Relaxed structures: amorphous SiO2/HfO2 with an oxide layer of 75% Ac and 25% Be

Each slab has the added oxide between SiO2 below and HfO2 above. Learned potentials melted, quenched and relaxed it. DFT then relaxed only its middle, for up to 12 steps.

A slab (Ac6Be2Hf24O107Si24), relaxed in r2SCAN:
163
Lattice="10.5 0 0 0 10.5 0 0 0 29" pbc="T T F"
O 4.816 9.271 5.079
O 5.303 1.534 5.205
O 2.946 6.941 5.302
O 7.318 10.379 5.29
O 1.127 8.597 5.393
O 5.71 4.229 5.506
Si 5.718 0.02 5.652
O 1.994 0.681 5.722
O 5.503 6.865 5.787
Si 4.252 7.87 5.795
O 0.053 6.23 5.869
O 7.854 5.862 6.005
Si 1.434 7.113 5.988
O 9.991 10.393 5.996
Si 5.011 2.874 6.087
O 3.381 3.003 6.053
O 0.699 2.908 6.162
Si 1.025 9.971 6.221
Si 8.499 0.38 6.302
O 8.59 2.023 6.28
Si 6.28 5.552 6.293
Si 2.096 2.129 6.478
Si 9.253 5.872 6.837
Si 9.8 2.844 7.009
O 5.594 0.103 7.276
O 3.852 8.416 7.261
O 9.397 4.352 7.376
O 5.571 2.79 7.632
O 1.685 7.072 7.607
O 8.112 10.235 7.745
O 1.512 9.627 7.751
O 6.005 5.307 7.894
O 2.183 1.842 8.083
O 9.069 6.907 8.1
Si 2.499 8.381 8.143
O 10.091 1.973 8.346
Si 6.66 10.375 8.457
Si 5.738 3.947 8.77
Si 0.992 2.05 9.2
O 6.352 8.967 9.159
O 6.732 0.942 9.626
O 6.986 3.54 9.724
O 4.446 4.152 9.727
Si 8.934 6.805 9.704
O 2.97 8.233 9.682
O 0.924 3.525 9.88
O 1.165 0.922 10.325
O 9.366 5.334 10.282
O 9.753 8.032 10.337
O 7.387 6.954 10.37
Si 6.767 2.178 10.611
Si 6.636 8.436 10.642
Si 0.309 4.673 10.84
O 1.277 5.902 11.01
Si 3.493 8.372 11.228
O 5.315 2.285 11.312
Si 4.546 3.728 11.309
O 5.162 8.356 11.338
O 7.779 9.256 11.49
O 7.944 2.161 11.686
O 2.777 9.756 11.711
Si 1.425 0.182 11.751
Si 9.362 8.718 11.791
O 0.098 9.761 12.043
O 3.149 3.578 12.072
O 5.425 4.812 12.143
O 10.379 4.048 12.29
Be 1.702 6.421 12.337
O 3.05 7.22 12.285
Ac 7.794 5.502 12.663
O 1.724 1.284 12.903
O 9.246 7.614 12.945
Be 2.26 2.719 12.971
Si 7.983 2.017 13.309
O 9.102 0.906 13.652
O 1.351 5.9 13.774
O 6.56 1.567 13.903
O 8.464 3.45 13.9
Ac 3.866 5.364 14.016
Hf 0.039 4.089 14.288
O 2.039 3.406 14.377
O 6.479 5.853 14.721
O 9.458 5.652 15.047
Si 9.608 0.857 15.203
O 4.272 10.316 15.292
O 0.223 10.21 15.409
O 10.358 2.301 15.492
Ac 0.659 7.657 15.467
Hf 5.907 0.877 15.634
O 3.487 7.136 15.598
Ac 2.266 1.231 15.764
O 8.205 0.616 16.056
O 4.803 2.459 16.072
O 6.323 8.939 16.101
Hf 7.771 6.193 16.156
Hf 4.34 8.605 16.487
O 8.809 7.822 16.774
O 2.569 9.468 17.102
O 8.291 4.636 17.267
Hf 7.76 9.527 17.394
O 1.123 6.638 17.616
O 6.186 0.502 17.733
O 6.208 6.331 17.658
Ac 5.096 4.129 17.802
O 9.594 10.003 18.249
O 2.443 1.322 18.282
O 2.665 4.258 18.459
O 4.341 8.236 18.579
Hf 8.618 4.084 19.044
O 10.19 2.798 19.054
O 7.04 2.971 19.066
O 7.328 8.499 19.104
Hf 2.699 9.786 19.064
Hf 2.31 6.269 19.184
Ac 9.803 7.612 19.305
Hf 5.901 7.154 19.447
Hf 9.725 0.965 19.545
Hf 5.976 1.259 19.575
Hf 2.497 2.682 19.631
O 4.449 2.678 19.63
O 1.665 8.211 19.606
O 4.364 5.79 19.902
O 7.852 5.684 19.989
O 4.352 0.065 20.054
O 0.991 0.291 20.102
O 7.82 0.498 20.087
O 0.748 5.515 20.088
O 2.589 1.603 21.678
O 6.085 1.599 21.679
O 9.589 1.598 21.684
O 6.087 6.849 21.688
O 9.586 6.849 21.688
O 2.591 6.853 21.685
O 2.584 4.326 21.88
O 6.085 4.325 21.879
O 9.59 4.322 21.879
O 2.585 9.577 21.883
O 6.088 9.572 21.878
O 9.586 9.573 21.875
Hf 0.835 0.189 22.165
Hf 4.338 0.187 22.166
Hf 7.836 0.188 22.165
Hf 0.837 5.437 22.172
Hf 4.335 5.439 22.173
Hf 7.839 5.439 22.17
Hf 2.586 2.85 23.265
Hf 6.085 2.852 23.263
Hf 9.587 2.852 23.266
Hf 2.586 8.103 23.27
Hf 6.088 8.101 23.27
Hf 9.587 8.105 23.267
O 0.844 1.557 23.638
O 4.338 1.557 23.637
O 7.83 1.56 23.635
O 0.843 6.809 23.642
O 4.337 6.806 23.647
O 7.838 6.809 23.643
O 0.835 3.997 23.698
O 4.332 3.997 23.694
O 7.838 3.999 23.69
O 0.832 9.25 23.692
O 4.338 9.246 23.691
O 7.838 9.25 23.691

A slab (Ac6Be2Hf24O107Si24), relaxed in r2SCAN:
163
Lattice="10.5 0 0 0 10.5 0 0 0 29" pbc="T T F"
O 3.835 1.949 5.214
O 5.42 7.312 5.213
O 4.566 9.791 5.296
O 7.179 9.641 5.374
O 4.214 4.76 5.461
O 2.009 0.063 5.647
O 0.617 8.298 5.704
O 9.753 10.49 5.706
O 0.619 5.64 5.84
O 2.869 7.014 5.751
Si 5.799 8.831 5.779
Si 3.579 0.453 5.857
Si 4.319 6.324 5.956
O 7.817 1.751 6.063
Si 3.627 3.347 6.06
Si 8.202 0.136 6.186
O 2.006 3.444 6.237
Si 0.658 9.84 6.202
O 9.778 3.491 6.348
Si 1.352 7.005 6.3
Si 0.667 4.243 6.67
Si 8.435 2.931 7.048
O 3.978 0.544 7.435
O 5.976 8.555 7.372
O 4.425 3.103 7.455
O 7.401 4.099 7.571
O 4.625 6.351 7.559
O 0.725 9.852 7.811
O 8.092 10.269 7.78
O 1.272 7.04 7.933
Si 4.677 1.736 8.294
O 0.771 4.534 8.268
O 8.822 2.155 8.415
Si 5.634 7.336 8.385
O 6.238 1.427 8.618
Si 0.896 8.458 8.699
Si 7.788 0.97 8.829
O 6.863 6.361 8.834
Si 6.87 4.737 8.968
O 9.915 8.111 9.297
O 5.412 4.356 9.504
O 4.812 8.105 9.537
O 3.968 2.176 9.711
O 2.129 8.686 9.714
Si 1.194 4.845 9.808
O 2.811 4.658 9.874
O 7.899 4.248 10.122
Si 4.097 3.737 10.214
O 8.107 0.314 10.293
O 0.649 6.282 10.445
Si 3.531 8.409 10.476
Si 9.859 7.272 10.705
O 0.521 3.746 10.764
O 3.76 9.724 11.409
O 10.421 0.553 11.515
O 8.768 6.268 11.455
O 3.465 7.116 11.46
Si 9.059 10.258 11.542
Si 8.158 4.747 11.628
O 9.504 8.59 11.632
O 4.394 3.754 11.809
Si 0.323 3.742 12.39
Be 0.99 0.979 12.458
O 9.115 3.73 12.469
O 6.773 4.886 12.478
O 5.831 7.812 12.666
Si 4.37 7.243 12.818
O 1.112 2.436 12.93
O 8.209 10.329 12.922
Si 5.268 4.444 13.014
Si 3.453 9.93 12.999
O 1.962 0.036 13.248
O 0.819 5.016 13.181
O 4.419 5.758 13.507
O 3.505 8.383 13.683
O 4.518 0.313 13.818
Ac 7.947 7.907 13.768
O 5.394 3.361 14.169
Ac 7.533 1.842 14.357
Ac 3.063 2.397 14.729
O 10.017 7.907 14.884
O 9.793 1.635 15.142
Ac 1.037 6.054 15.345
Ac 0.448 9.967 15.628
O 6.873 7.793 15.948
Ac 4.809 9.325 15.908
O 7.026 0.453 16.135
O 2.362 4.134 16.106
O 2.67 0.514 16.156
O 2.332 7.853 16.254
Be 9.428 2.436 16.396
O 8.51 3.7 16.353
O 9.317 1.604 17.689
O 3.821 2.393 17.825
O 1.047 5.813 17.899
O 6.275 5.774 17.869
Hf 7.356 7.611 17.884
O 1.254 2.373 18.035
O 3.561 5.947 18.008
O 3.589 9.358 18.049
O 6.175 9.366 18.002
O 1.04 9.587 17.971
O 6.665 2.425 18.111
Hf 2.525 4.092 18.139
Hf 7.637 4.266 18.101
Hf 7.603 0.522 18.169
Hf 2.542 0.734 18.232
Hf 2.386 7.618 18.249
O 8.778 9.108 18.196
O 8.791 6.223 18.338
O 9.181 3.935 19.374
Hf 10.303 2.235 19.454
Hf 5.13 2.416 19.474
Hf 10.36 5.681 19.488
Hf 4.989 5.867 19.5
Hf 10.281 9.533 19.521
Hf 4.946 9.374 19.599
O 3.913 0.699 19.743
O 3.926 4.096 19.692
O 0.824 7.615 19.834
O 3.812 7.625 19.831
O 6.408 0.576 19.928
O 9.073 0.615 19.865
O 1.178 4.125 19.929
O 6.434 7.591 19.867
O 1.175 0.608 19.958
O 6.44 4.191 19.959
O 0.007 2.357 21.619
O 5.253 2.373 21.618
O 0.011 5.86 21.621
O 5.256 5.863 21.619
O 0.004 9.366 21.614
O 5.254 9.361 21.611
O 2.531 2.367 21.818
O 7.781 2.367 21.813
O 2.534 5.864 21.814
O 7.786 5.861 21.808
O 2.531 9.366 21.806
O 7.778 9.362 21.817
Hf 1.416 0.615 22.1
Hf 6.669 0.615 22.1
Hf 1.418 4.115 22.105
Hf 6.665 4.115 22.103
Hf 1.419 7.615 22.098
Hf 6.668 7.61 22.099
Hf 4.002 2.366 23.204
Hf 9.252 2.362 23.202
Hf 4.004 5.865 23.204
Hf 9.252 5.861 23.201
Hf 4.002 9.364 23.194
Hf 9.255 9.362 23.199
O 0.045 0.61 23.573
O 2.855 0.613 23.625
O 5.295 0.616 23.567
O 8.105 0.616 23.627
O 0.045 4.11 23.575
O 2.855 4.118 23.635
O 5.296 4.118 23.578
O 8.104 4.115 23.63
O 0.046 7.617 23.568
O 2.855 7.619 23.625
O 5.296 7.615 23.571
O 8.105 7.608 23.627

A slab (Ac6Be2Hf24O107Si24), relaxed in r2SCAN:
163
Lattice="10.5 0 0 0 10.5 0 0 0 29" pbc="T T F"
O 3.696 0.195 5.108
O 1.957 2.213 5.146
O 0.95 10.071 5.195
O 6.264 9.827 5.308
O 7.103 7.134 5.481
O 8.821 9.131 5.491
Si 2.177 0.62 5.568
O 6.562 4.452 5.576
O 9.173 5.46 5.572
O 1.336 4.87 5.662
O 0.394 7.495 5.823
O 3.919 3.954 5.92
Si 7.304 8.705 5.936
Si 5.102 0.3 5.964
Si 2.313 3.588 6.012
Si 7.601 5.665 6.019
Si 10.387 9.056 5.979
O 5.554 1.892 6.084
Si 0.138 5.901 6.173
Si 5.445 3.518 6.378
O 2.238 0.575 7.177
O 4.855 10.169 7.449
O 6.982 8.707 7.55
O 10.259 9.547 7.522
O 2.057 3.175 7.56
O 7.612 5.646 7.641
O 0.058 5.784 7.787
O 5.776 3.847 7.968
Si 1.889 1.726 8.244
Si 5.565 8.991 8.314
O 4.657 7.613 8.354
O 0.335 1.472 8.64
Si 6.919 4.729 8.772
O 1.799 7.865 8.857
Si 10.296 10.442 8.85
Si 1.06 6.344 8.988
O 2.609 5.706 9.085
O 8.064 3.725 9.265
Si 3.321 7.209 9.257
O 2.904 1.635 9.454
O 5.97 9.38 9.786
O 6.212 5.517 9.97
O 8.888 1.444 10.144
O 9.87 9.781 10.232
O 0.134 6.232 10.302
Si 8.577 2.992 10.607
O 5.127 1.1 10.779
O 3.724 7.55 10.774
Si 3.599 1.683 10.951
O 9.987 3.78 11.004
Si 5.904 10.25 11.14
Si 8.988 0.312 11.339
O 3.788 3.242 11.414
Si 9.84 5.373 11.439
Si 6.608 5.689 11.544
O 8.247 5.719 11.541
O 7.461 10.317 11.638
O 7.611 2.905 11.825
O 2.594 0.982 11.947
O 6.129 7.185 11.985
Si 4.601 7.849 12.115
O 5.034 9.428 12.222
O 5.728 4.715 12.465
O 9.703 0.713 12.694
O 0.08 5.583 12.841
Si 4.503 3.678 12.864
Ac 1.324 2.689 13.144
O 3.929 7.42 13.456
O 5.11 2.361 13.574
O 3.264 4.286 13.715
Ac 7.567 2.202 14.143
O 9.769 3.638 14.286
Si 9.88 5.267 14.376
O 8.608 6.211 14.532
Ac 6.744 7.795 14.77
O 1.858 1.274 14.949
O 6.515 0.061 14.99
O 5.68 5.551 15.212
O 0.56 5.73 15.418
Ac 3.201 6.284 15.424
Ac 4.192 0.794 15.502
Ac 0.011 10.435 15.763
O 4.772 8.318 16.079
O 5.105 3.096 16.22
O 7.651 3.824 16.16
Si 6.132 4.394 16.21
O 1.184 8.132 16.212
O 8.416 8.989 16.158
Be 0.218 6.92 16.348
Be 7.415 10.402 16.291
O 8.431 1.197 16.398
O 5.878 4.905 17.729
O 6.632 9.937 17.693
O 0.034 1.636 17.808
Hf 8.605 2.821 17.786
O 10.037 6.929 17.779
O 3.128 9.679 17.814
O 3.202 1.838 17.917
O 10.245 4.142 17.852
O 3.044 4.397 17.86
O 3.195 7.085 17.942
O 6.722 7.316 17.948
O 10.279 9.507 18.031
Hf 4.925 8.436 18.079
O 6.62 2.219 18.232
Hf 8.423 8.453 18.181
Hf 1.448 3.149 18.346
Hf 1.551 8.409 18.287
Hf 4.78 3.191 18.369
O 8.205 4.579 19.196
Hf 6.672 0.599 19.436
Hf 10.008 5.601 19.372
Hf 6.599 5.832 19.429
Hf 3.21 0.467 19.474
Hf 10.224 0.457 19.502
Hf 3.136 5.739 19.489
O 4.965 9.881 19.59
O 8.371 9.863 19.631
O 8.617 1.87 19.747
O 1.349 4.598 19.754
O 1.502 9.852 19.779
O 1.444 1.892 19.942
O 4.833 4.58 19.867
O 1.388 7.112 19.857
O 4.892 7.149 19.851
O 8.446 7.073 19.878
O 4.835 1.853 19.961
O 3.157 0.726 21.573
O 6.662 0.726 21.573
O 10.16 0.725 21.574
O 3.165 5.976 21.573
O 6.666 5.976 21.57
O 10.162 5.975 21.572
O 3.166 3.253 21.773
O 6.668 3.254 21.77
O 10.165 3.254 21.771
O 3.165 8.505 21.767
O 6.663 8.504 21.765
O 10.165 8.503 21.768
Hf 1.414 2.142 22.059
Hf 4.917 2.143 22.058
Hf 8.415 2.141 22.059
Hf 1.415 7.392 22.055
Hf 4.914 7.392 22.053
Hf 8.414 7.392 22.052
Hf 3.166 4.727 23.16
Hf 6.668 4.731 23.158
Hf 10.165 4.727 23.159
Hf 3.163 9.979 23.158
Hf 6.663 9.976 23.157
Hf 10.163 9.978 23.158
O 1.412 0.773 23.532
O 4.911 0.774 23.529
O 8.413 0.774 23.534
O 1.415 6.023 23.528
O 4.917 6.024 23.527
O 8.414 6.027 23.53
O 1.414 3.581 23.587
O 4.918 3.584 23.584
O 8.416 3.584 23.584
O 1.413 8.832 23.58
O 4.914 8.832 23.581
O 8.412 8.833 23.577

A slab (Ac6Be2Hf24O107Si24), relaxed in r2SCAN:
163
Lattice="10.5 0 0 0 10.5 0 0 0 29" pbc="T T F"
O 8.274 3.358 5.077
O 6.327 1.685 5.159
O 5.627 4.313 5.393
O 10.084 5.055 5.487
O 4.597 10.316 5.519
O 1.891 0.118 5.618
Si 6.782 3.162 5.649
O 0.167 2.249 5.792
Si 9.652 3.538 5.933
O 1.067 7.062 5.939
O 9.786 10.264 5.918
O 9.02 7.674 5.959
O 7.184 9.766 6.021
Si 5.993 0.391 6.087
O 3.303 5.57 6.234
O 3.271 8.268 6.159
Si 3.222 9.884 6.239
Si 0.534 0.724 6.321
Si 10.114 6.482 6.297
Si 8.67 9.215 6.449
Si 4.653 4.762 6.659
Si 2.508 6.942 6.651
O 6.888 3.154 7.277
O 4.352 3.371 7.495
O 9.363 3.619 7.517
O 5.704 0.952 7.611
O 5.41 5.811 7.624
O 3.261 10.345 7.791
O 9.987 6.098 7.889
O 0.81 0.624 7.951
Si 5.638 2.513 8.084
O 8.748 9.251 8.071
O 2.224 7.022 8.243
Si 9.175 4.836 8.555
O 6.569 7.898 8.569
Si 2.168 0.381 8.841
O 7.698 5.417 8.819
Si 6.348 6.304 8.824
Si 7.727 8.849 9.225
O 2.631 1.915 9.3
O 2.192 4.574 9.393
Si 1.95 6.137 9.545
O 5.815 2.737 9.632
O 6.831 10.103 9.775
O 9.81 4.464 9.964
O 1.94 9.98 10.13
Si 2.386 3.152 10.286
O 5.532 6.204 10.254
O 8.51 8.263 10.508
O 1.622 6.833 10.873
O 8.876 2.226 11.084
O 0.993 2.883 11.139
Si 9.968 3.465 11.231
Si 6.5 9.942 11.323
O 3.446 3.391 11.451
Ac 5.887 3.627 11.718
O 5.414 0.491 11.814
Si 5.719 6.865 11.774
O 5.954 8.475 11.764
Be 8.91 8.901 11.827
O 7.972 10.279 12.081
Ac 1.694 8.943 12.267
Si 8.631 1.346 12.448
O 6.915 6.013 12.379
O 9.742 4.211 12.601
O 4.327 6.535 12.551
O 9.794 8.473 12.956
O 10.025 1.005 13.141
O 3.192 0.278 13.245
O 7.431 2.061 13.247
Si 4.715 0.693 13.273
O 4.831 2.291 13.492
Ac 2.196 2.708 13.788
Ac 8.871 6.125 13.823
Si 3.547 6.323 14.012
O 2.283 7.327 14.062
O 2.932 4.856 14.267
O 5.746 0.11 14.449
O 6.243 4.33 14.68
Hf 6.325 2.447 15.08
O 4.578 6.647 15.233
Ac 9.738 10.229 15.225
O 1.627 9.789 15.346
O 10.166 4.703 15.362
Be 9.769 3.236 15.549
O 0.537 2.226 15.725
O 8.392 2.419 15.73
O 7.544 6.384 15.827
O 4.283 2.384 15.891
O 9.721 7.944 16.103
Si 5.826 10.101 16.056
Ac 1.107 6.426 16.24
Hf 5.848 5.531 16.256
O 6.994 9.04 16.273
O 4.282 9.771 16.381
Si 2.658 9.736 16.565
O 6.397 0.97 16.776
O 6.409 3.476 17.318
Hf 8.148 7.628 17.399
O 9.642 0.658 17.546
O 2.426 8.376 17.458
O 2.239 0.467 17.586
Hf 0.761 2.086 17.715
Hf 4.423 2.837 17.745
Hf 7.921 2.115 17.796
O 4.405 4.947 17.805
O 2.364 3.311 18.004
O 9.611 3.305 18.051
O 6.491 6.534 18.143
O 9.377 6.237 18.253
O 1.573 6.187 18.65
O 8.466 8.856 19.038
O 4.288 1.432 19.136
Hf 2.477 7.849 19.394
O 8.077 1.238 19.532
Hf 2.579 4.738 19.494
Hf 9.436 4.78 19.457
Hf 5.645 5.418 19.533
Hf 9.549 10.421 19.483
O 0.815 1.207 19.587
Hf 2.755 0.451 19.657
O 7.561 4.276 19.901
O 3.929 6.465 19.897
O 3.819 9.241 19.907
O 4.356 3.838 20.026
O 0.899 9.026 19.984
O 0.749 4.027 20.071
O 2.46 5.137 21.648
O 5.962 5.141 21.649
O 9.453 5.141 21.65
O 2.46 10.386 21.643
O 5.961 10.389 21.645
O 9.452 10.39 21.644
O 2.464 2.61 21.839
O 5.965 2.613 21.844
O 9.463 2.614 21.842
O 2.463 7.86 21.841
O 5.963 7.862 21.845
O 9.462 7.863 21.842
Hf 0.714 3.726 22.13
Hf 4.214 3.726 22.13
Hf 7.713 3.73 22.133
Hf 0.713 8.974 22.126
Hf 4.215 8.975 22.127
Hf 7.712 8.979 22.13
Hf 2.463 1.138 23.226
Hf 5.964 1.14 23.23
Hf 9.462 1.141 23.228
Hf 2.463 6.389 23.23
Hf 5.964 6.39 23.234
Hf 9.461 6.391 23.233
O 0.712 5.095 23.601
O 4.213 5.095 23.604
O 7.711 5.097 23.612
O 0.711 10.345 23.596
O 4.212 10.344 23.598
O 7.711 10.346 23.606
O 0.715 2.286 23.655
O 4.213 2.285 23.656
O 7.714 2.287 23.657
O 0.714 7.537 23.656
O 4.212 7.537 23.658
O 7.714 7.539 23.659

A slab (Ac6Be2Hf24O107Si24), relaxed in r2SCAN:
163
Lattice="10.5 0 0 0 10.5 0 0 0 30" pbc="T T F"
O 10.432 10.447 5.478
O 2.629 0.649 5.579
O 0.204 5.222 5.576
O 7.85 9.579 5.601
O 2.8 4.302 5.696
O 0.784 2.546 5.756
O 5.471 4.987 5.808
O 8.093 5.905 5.767
O 9.876 7.841 5.93
O 6.049 7.687 5.96
O 5.212 10.276 5.975
Si 1.084 0.961 6.06
Si 1.238 4.073 6.157
Si 9.383 9.387 6.171
O 4.524 2.376 6.291
Si 6.55 6.152 6.274
Si 9.622 6.257 6.277
Si 4.026 0.804 6.447
Si 4.257 4.004 6.391
Si 6.425 9.243 6.359
O 1.032 0.646 7.647
O 1.184 4.244 7.769
O 9.28 9.691 7.776
O 4.113 4.438 7.948
O 6.723 6.075 7.869
O 9.85 6.064 7.895
O 3.598 0.367 7.981
O 6.734 9.429 7.961
Si 8.024 10.09 8.725
Si 2.177 0.593 8.77
O 7.815 1.216 8.815
Si 0.467 5.274 8.789
O 5.628 2.714 9.095
O 1.927 9.462 9.134
O 1.353 6.651 9.203
Si 4.581 3.881 9.374
Si 6.443 6.176 9.502
Si 6.683 1.766 9.912
Si 1.525 8.112 9.894
O 2.139 1.352 10.135
O 0.292 4.418 10.09
O 5.483 5.001 10.091
O 5.53 7.45 10.057
O 8.364 9.571 10.197
O 7.857 5.876 10.269
O 5.898 0.43 10.463
O 3.472 3.579 10.489
Be 2.307 2.664 10.841
O 0.224 8.565 10.777
O 2.789 7.976 10.938
O 7.197 2.482 11.255
Si 4.398 7.664 11.259
Si 9.517 9.538 11.327
Si 0.524 4.301 11.702
Si 8.286 5.348 11.78
O 10.134 0.398 11.933
O 4.725 9.123 11.934
Si 5.404 0.103 11.971
O 1.331 2.936 12.006
O 9.4 4.084 12.005
O 1.327 5.523 12.328
O 4.226 6.472 12.299
O 9.331 6.452 12.275
O 4.272 1.13 12.485
O 8.745 8.847 12.586
Ac 2.174 10.282 12.612
O 7.044 5.035 12.685
Ac 4.931 4.088 12.752
O 6.652 10.475 13.05
Ac 8.572 2.076 13.211
Si 9.579 7.652 13.273
O 0.622 8.165 13.403
Hf 2.227 6.666 13.713
O 2.987 8.481 14.2
O 3.608 5.365 14.47
Si 6.94 9.995 14.619
O 6.486 3.107 14.697
O 9.149 7.363 14.793
O 8.435 10.445 14.938
O 9.051 4.083 15.023
O 6.523 8.432 15.096
O 2.272 0.613 15.162
O 1.052 6.102 15.29
O 5.84 0.388 15.442
O 3.72 2.98 15.58
Be 7.685 3.709 15.599
Ac 0.05 9.114 15.939
Hf 9.693 5.708 16.028
Si 2.698 1.816 16.173
Ac 3.994 9.305 16.196
O 7.523 5.996 16.328
Si 6.611 7.299 16.344
Hf 5.714 2.248 16.404
Hf 3.875 5.069 16.367
O 5.023 6.834 16.624
O 1.371 2.45 16.849
O 7.489 2.961 16.953
O 1.983 8.294 17.212
O 3.699 1.176 17.321
O 5.146 4.055 17.519
O 9.733 7.335 17.487
O 9.544 0.038 17.61
O 6.796 8.3 17.678
O 10.056 4.542 17.775
O 2.666 4.854 17.893
O 6.019 0.908 18.029
Hf 1.175 3.646 18.366
Hf 7.614 10.254 18.44
O 3.966 9.078 18.856
Hf 2.289 7.935 19.077
Ac 7.968 3.879 19.224
O 3.748 6.517 19.327
Hf 5.424 7.674 19.295
Hf 10.174 0.519 19.451
Hf 4.612 1.287 19.473
O 8.335 1.317 19.544
O 3.195 2.742 19.541
Hf 4.377 4.476 19.459
Hf 9.629 7.38 19.497
O 6.102 5.758 19.687
O 8.889 9.257 19.731
O 0.596 2.321 19.765
O 5.727 2.828 19.803
O 0.968 6.427 19.751
O 1.09 9.476 19.819
O 6.248 9.6 19.878
O 8.473 6.119 20.263
O 5.02 7.794 21.32
O 10.31 4.268 21.527
O 4.841 4.609 21.474
O 10.259 0.634 21.559
O 5.044 0.849 21.627
O 2.31 4.353 21.629
O 2.232 7.815 21.57
O 10.283 7.805 21.589
O 2.249 0.697 21.715
Hf 1.409 2.561 21.857
O 7.504 4.053 21.919
Hf 1.203 6.015 21.875
Hf 1.121 9.511 21.939
Hf 6.236 9.51 21.863
Hf 6.445 5.88 22.046
O 7.48 7.905 22.09
O 7.555 0.421 22.515
Hf 6.357 2.358 23.005
Hf 3.719 7.788 22.984
Hf 9.083 4.239 23.103
Hf 3.839 4.489 23.138
Hf 9.141 7.58 23.141
Hf 3.771 0.602 23.236
Hf 9.316 0.902 23.236
O 2.995 2.566 23.307
O 0.08 2.565 23.382
O 10.389 5.991 23.445
O 5.068 6.318 23.42
O 5.014 9.325 23.432
O 2.576 6.106 23.473
O 2.465 9.448 23.546
O 7.949 5.931 23.563
O 9.988 9.476 23.589
O 8.167 2.511 23.945
O 5.527 3.844 23.924
O 5.297 1.292 24.244

A slab (Ac6Be2Hf24O107Si24), relaxed in r2SCAN:
163
Lattice="10.5 0 0 0 10.5 0 0 0 29" pbc="T T F"
O 8.019 7.15 5.037
O 6.321 9.27 5.143
O 5.318 6.712 5.289
O 4.869 4.063 5.43
O 8.17 0.663 5.493
Si 6.573 7.713 5.615
O 5.598 1.404 5.665
O 0.346 6.641 5.685
O 3.066 2.214 5.843
Si 6.651 0.181 5.929
O 2.818 5.676 5.936
Si 4.449 5.534 6.03
O 0.367 1.914 6.081
Si 9.285 6.987 6.076
Si 4.62 2.615 6.162
O 8.524 3.012 6.262
Si 9.27 1.555 6.358
O 1.88 10.378 6.408
Si 1.857 1.486 6.64
Si 1.638 6.504 6.686
O 9.398 8.479 6.728
O 8.886 5.684 6.958
O 2.342 7.92 7.006
O 6.735 7.722 7.235
Si 8.494 4.187 7.375
O 6.513 10.289 7.528
O 4.791 5.529 7.625
Si 1.972 9.331 7.641
O 9.37 0.597 7.681
O 4.869 2.918 7.764
Si 9.541 9.507 7.984
O 7.057 4.287 8.075
O 2.27 1.735 8.228
O 1.124 5.967 8.153
Si 6.81 8.898 8.345
O 9.59 3.572 8.402
Si 5.484 4.293 8.419
O 0.569 9.319 8.477
O 3.149 9.835 8.633
O 8.322 9.063 8.974
Si 2.906 0.777 9.411
O 5.778 8.498 9.486
Si 0.916 5.77 9.715
Si 9.957 4.029 9.903
O 5.235 4.373 10.005
O 1.095 4.159 10.053
O 9.781 5.69 10.053
O 4.218 1.27 10.169
O 1.645 0.563 10.434
O 1.548 6.788 10.755
Si 5.363 8.063 10.98
O 9.184 3.3 11.081
O 3.754 8.034 11.124
O 5.902 6.55 11.364
Si 5.123 5.091 11.486
O 3.575 5.51 11.842
Si 2.801 6.95 11.844
O 5.881 9.234 11.947
Si 1.384 0.544 12.012
Ac 5.664 1.483 11.969
O 8.557 1.117 12.302
O 0.602 1.96 12.393
Si 9.53 2.381 12.38
O 2.903 0.45 12.645
O 5.568 3.997 12.569
O 0.421 9.875 12.575
O 8.415 8.498 12.676
Be 7.043 9.101 12.886
Ac 10.204 6.926 13.011
O 2.112 7.308 13.22
O 9.157 3.252 13.713
Hf 9.211 10.102 13.678
O 7.135 10.22 13.938
Si 3.312 0.578 14.226
O 4.496 1.719 14.214
O 1.931 0.994 14.915
O 10.229 5.666 14.893
O 3.976 9.783 14.912
O 9.796 8.664 15.018
O 9.526 1.086 15.186
Si 9 2.655 15.236
Ac 4.236 4.037 15.378
O 7.492 2.795 15.815
O 2.602 5.769 15.836
O 5.156 7.024 15.835
Ac 6.132 0.175 16.008
O 10.107 3.236 16.279
Hf 0.826 5.081 16.357
Ac 2.986 8.141 16.394
Hf 0.973 1.501 16.549
O 2.128 3.278 16.561
Hf 9.581 8.582 17.006
O 5.192 2.175 17.065
Si 5.744 6.603 17.253
O 0.515 6.985 17.335
O 0.342 10.064 17.336
O 7.979 9.746 17.392
O 5.467 4.951 17.506
O 7.321 6.93 17.478
O 2.599 0.653 17.635
Hf 6.96 3.195 17.854
O 4.809 9.946 18.026
Be 1.914 3.358 18.243
O 4.711 7.228 18.405
O 8.18 4.617 18.533
O 1.039 4.721 18.459
O 8.017 1.712 18.586
O 0.881 2.089 18.568
Hf 4.332 1.495 18.813
O 3.273 3.27 18.991
O 9.324 8.274 19.072
O 2.016 8.474 19.06
Hf 1.332 10.408 19.195
Hf 1.108 6.621 19.339
Hf 8 6.614 19.378
Hf 8.062 10.155 19.388
O 5.698 3.039 19.458
Hf 4.582 4.759 19.567
O 6.831 8.383 19.741
Hf 4.974 8.943 19.688
Ac 9.742 3.238 19.805
O 6.115 0.32 20.016
O 9.896 0.411 20.058
O 3.059 0.453 20.118
O 6.292 5.78 20.137
O 2.874 5.875 20.077
O 9.853 5.935 20.128
O 1.105 4.423 21.722
O 4.6 4.425 21.724
O 8.11 4.427 21.724
O 1.1 9.674 21.717
O 4.61 9.676 21.718
O 8.105 9.677 21.717
O 1.109 1.703 21.905
O 4.603 1.704 21.91
O 8.106 1.703 21.91
O 1.106 6.949 21.915
O 4.605 6.951 21.912
O 8.103 6.952 21.913
Hf 2.855 0.585 22.196
Hf 6.355 0.586 22.198
Hf 9.857 0.584 22.197
Hf 2.855 5.832 22.207
Hf 6.354 5.835 22.204
Hf 9.854 5.833 22.207
Hf 1.107 3.167 23.303
Hf 4.604 3.168 23.305
Hf 8.108 3.168 23.303
Hf 1.105 8.418 23.302
Hf 4.606 8.42 23.301
Hf 8.105 8.423 23.302
O 2.855 2.015 23.73
O 6.355 2.021 23.726
O 9.859 2.018 23.724
O 2.851 4.459 23.681
O 6.355 4.462 23.675
O 9.86 4.461 23.681
O 2.857 7.269 23.733
O 6.354 7.272 23.73
O 9.853 7.271 23.73
O 2.853 9.709 23.664
O 6.357 9.715 23.673
O 9.854 9.713 23.672
